Relaxed surfaces of NiAl3Pd3AuHg (Amm2)

Miller indices refer to the conventional cell with roughly a = 4.2 Å, b = 4.2 Å, c = 30.5 Å. A slab's termination, or an adsorbate's site, needn't be the most stable one. Unless it was free, the lattice is the bulk crystal's, which may come from another functional.

A (001) slab (6 Al, 2 Au, 2 Hg, 2 Ni and 6 Pd atoms), relaxed in r2SCAN with the first 10 atoms held:
18
Lattice="4.202 0 0 0 4.1986 0 0 0 27.281" pbc="T T F"
Hg 2.101 2.099 5.804
Au 0 0 5.992
Pd 2.101 0 7.932
Pd 0 2.099 7.93
Al 0 0 9.413
Al 2.101 2.099 9.434
Ni 2.101 0 10.828
Ni 0 2.099 10.818
Al 0 0 12.178
Al 2.101 2.099 12.182
Pd 2.101 0 13.768
Pd 0 2.099 13.775
Al 0 0 15.392
Al 2.101 2.099 15.368
Pd 2.101 0 16.866
Pd 0 2.099 16.867
Au 0 0 18.81
Hg 2.101 2.099 19.016

A (001) slab with H added as an adsorbate (24 Al, 8 Au, 1 H, 8 Hg, 8 Ni and 24 Pd atoms), relaxed in r2SCAN with the first 40 atoms held:
73
Lattice="-8.4041 0 0 -4.202 -8.3973 0 0 0 27.281" pbc="T T F"
Hg -10.505 -6.298 5.804
Hg -6.303 -6.298 5.804
Hg -6.303 -2.099 5.804
Hg -2.101 -2.099 5.804
Au -8.404 -4.199 5.992
Au -4.202 -4.199 5.992
Au -4.202 0 5.992
Au 0 0 5.992
Pd -8.404 -6.298 7.93
Pd -4.202 -6.298 7.93
Pd -6.303 -4.199 7.932
Pd -2.101 -4.199 7.932
Pd -8.404 -2.099 7.93
Pd -4.202 -2.099 7.93
Pd -6.303 0 7.932
Pd -2.101 0 7.932
Al -10.505 -6.298 9.434
Al -6.303 -6.298 9.434
Al -8.404 -4.199 9.413
Al -4.202 -4.199 9.413
Al -6.303 -2.099 9.434
Al -2.101 -2.099 9.434
Al -4.202 0 9.413
Al 0 0 9.413
Ni -8.404 -6.298 10.818
Ni -4.202 -6.298 10.818
Ni -6.303 -4.199 10.828
Ni -2.101 -4.199 10.828
Ni -8.404 -2.099 10.818
Ni -4.202 -2.099 10.818
Ni -6.303 0 10.828
Ni -2.101 0 10.828
Al -10.505 -6.298 12.182
Al -6.303 -6.298 12.182
Al -8.404 -4.199 12.178
Al -4.202 -4.199 12.178
Al -6.303 -2.099 12.182
Al -2.101 -2.099 12.182
Al -4.202 0 12.178
Al 0 0 12.178
Pd -8.404 -6.296 13.778
Pd -4.202 -6.292 13.785
Pd -6.303 -4.199 13.79
Pd -2.101 -4.199 13.79
Pd -8.404 -2.105 13.785
Pd -4.202 -2.102 13.778
Pd -6.302 0 13.787
Pd -2.102 0 13.787
Al -10.504 -6.301 15.386
Al -6.304 -6.301 15.386
Al -8.404 -4.203 15.409
Al -4.202 -4.194 15.409
Al -6.302 -2.097 15.386
Al -2.102 -2.097 15.386
Al -4.202 0 15.404
Al 0 0 15.432
Pd -8.404 -6.305 16.884
Pd -4.202 -6.308 16.878
Pd -6.303 -4.199 16.882
Pd -2.101 -4.199 16.882
Pd -8.404 -2.089 16.878
Pd -4.202 -2.093 16.884
Pd -6.316 0 16.881
Pd -2.088 0 16.881
Au -8.404 -4.18 18.818
Au -4.202 -4.217 18.818
Au -4.202 0 18.821
Hg -10.49 -6.295 19.029
Hg -6.318 -6.295 19.029
Hg -6.288 -2.103 19.029
Hg -2.116 -2.103 19.029
Au 0 0 18.98
H 0 0 20.589

A (001) slab with O added as an adsorbate (24 Al, 8 Au, 8 Hg, 8 Ni, 1 O and 24 Pd atoms), relaxed in r2SCAN with the first 40 atoms held:
73
Lattice="-8.4041 0 0 -4.202 -8.3973 0 0 0 27.281" pbc="T T F"
Hg -10.505 -6.298 5.804
Hg -6.303 -6.298 5.804
Hg -6.303 -2.099 5.804
Hg -2.101 -2.099 5.804
Au -8.404 -4.199 5.992
Au -4.202 -4.199 5.992
Au -4.202 0 5.992
Au 0 0 5.992
Pd -8.404 -6.298 7.93
Pd -4.202 -6.298 7.93
Pd -6.303 -4.199 7.932
Pd -2.101 -4.199 7.932
Pd -8.404 -2.099 7.93
Pd -4.202 -2.099 7.93
Pd -6.303 0 7.932
Pd -2.101 0 7.932
Al -10.505 -6.298 9.434
Al -6.303 -6.298 9.434
Al -8.404 -4.199 9.413
Al -4.202 -4.199 9.413
Al -6.303 -2.099 9.434
Al -2.101 -2.099 9.434
Al -4.202 0 9.413
Al 0 0 9.413
Ni -8.404 -6.298 10.818
Ni -4.202 -6.298 10.818
Ni -6.303 -4.199 10.828
Ni -2.101 -4.199 10.828
Ni -8.404 -2.099 10.818
Ni -4.202 -2.099 10.818
Ni -6.303 0 10.828
Ni -2.101 0 10.828
Al -10.505 -6.298 12.182
Al -6.303 -6.298 12.182
Al -8.404 -4.199 12.178
Al -4.202 -4.199 12.178
Al -6.303 -2.099 12.182
Al -2.101 -2.099 12.182
Al -4.202 0 12.178
Al 0 0 12.178
Pd -8.403 -6.296 13.77
Pd -4.205 -6.296 13.771
Pd -6.303 -4.2 13.774
Pd -2.101 -4.197 13.774
Pd -8.407 -2.101 13.771
Pd -4.201 -2.102 13.77
Pd -6.304 0 13.788
Pd -2.102 0 13.795
Al -10.505 -6.278 15.372
Al -6.304 -6.297 15.409
Al -8.404 -4.199 15.409
Al -4.202 -4.198 15.409
Al -6.303 -2.12 15.372
Al -2.102 -2.1 15.409
Al -4.176 0 15.416
Al -0.029 0 15.418
Pd -6.304 0 16.781
Pd -8.424 -6.292 16.863
Pd -4.183 -6.291 16.862
Pd -6.303 -4.199 16.898
Pd -2.101 -4.198 16.898
Pd -8.385 -2.106 16.862
Pd -4.222 -2.105 16.863
Pd -2.105 0 16.925
Au -8.404 -4.197 18.821
Au -4.202 -4.2 18.821
Au -4.203 0 18.778
Au -0.006 0 18.77
Hg -6.304 -6.316 19.002
Hg -2.102 -2.082 19.002
Hg -10.501 -6.152 19.105
Hg -6.299 -2.245 19.105
O -6.317 0 19.731

A (001) slab with O added as an adsorbate (24 Al, 8 Au, 8 Hg, 8 Ni, 1 O and 24 Pd atoms), relaxed in r2SCAN with the first 32 atoms held:
73
Lattice="-8.4041 0 0 -4.202 -8.3973 0 0 0 27.281" pbc="T T F"
Hg -10.505 -6.298 5.768
Hg -6.303 -6.298 5.768
Hg -6.303 -2.099 5.768
Hg -2.101 -2.099 5.768
Au -8.404 -4.199 5.974
Au -4.202 -4.199 5.974
Au -4.202 0 5.974
Au 0 0 5.974
Pd -8.404 -6.298 7.916
Pd -4.202 -6.298 7.916
Pd -6.303 -4.199 7.917
Pd -2.101 -4.199 7.917
Pd -8.404 -2.099 7.916
Pd -4.202 -2.099 7.916
Pd -6.303 0 7.917
Pd -2.101 0 7.917
Al -10.505 -6.298 9.416
Al -6.303 -6.298 9.416
Al -8.404 -4.199 9.392
Al -4.202 -4.199 9.392
Al -6.303 -2.099 9.416
Al -2.101 -2.099 9.416
Al -4.202 0 9.392
Al 0 0 9.392
Pd -8.404 -6.298 11.007
Pd -4.202 -6.298 11.007
Pd -6.303 -4.199 11.017
Pd -2.101 -4.199 11.017
Pd -8.404 -2.099 11.007
Pd -4.202 -2.099 11.007
Pd -6.303 0 11.017
Pd -2.101 0 11.017
Al -10.505 -6.291 12.608
Al -6.303 -6.3 12.613
Al -8.404 -4.199 12.617
Al -4.202 -4.199 12.617
Al -6.303 -2.106 12.608
Al -2.101 -2.098 12.613
Al -4.203 0 12.617
Al 0.001 0 12.617
Ni -8.401 -6.299 13.965
Ni -4.204 -6.3 13.965
Ni -6.304 -4.211 13.977
Ni -2.102 -4.186 13.977
Ni -8.406 -2.098 13.965
Ni -4.199 -2.098 13.965
Ni -6.303 0 13.976
Ni -2.1 0 13.982
Al -10.504 -6.283 15.344
Al -6.302 -2.114 15.344
Al -6.302 -6.299 15.371
Al -8.404 -4.199 15.375
Al -4.202 -4.199 15.375
Al -2.1 -2.098 15.371
Al -4.179 0 15.381
Al -0.022 0 15.382
Pd -8.422 -6.296 16.84
Pd -4.183 -6.296 16.84
Pd -8.385 -2.101 16.84
Pd -4.22 -2.101 16.84
Pd -6.302 0 16.777
Pd -10.505 -4.204 16.865
Pd -6.303 -4.193 16.865
Pd -2.102 0 16.885
Au -8.405 -4.2 18.784
Au -4.203 -4.197 18.784
Au -4.174 0 18.759
Au -0.024 0 18.76
Hg -6.301 -6.31 18.934
Hg -2.099 -2.087 18.934
Hg -10.507 -6.161 19.041
Hg -6.305 -2.236 19.041
O -6.292 0 19.673
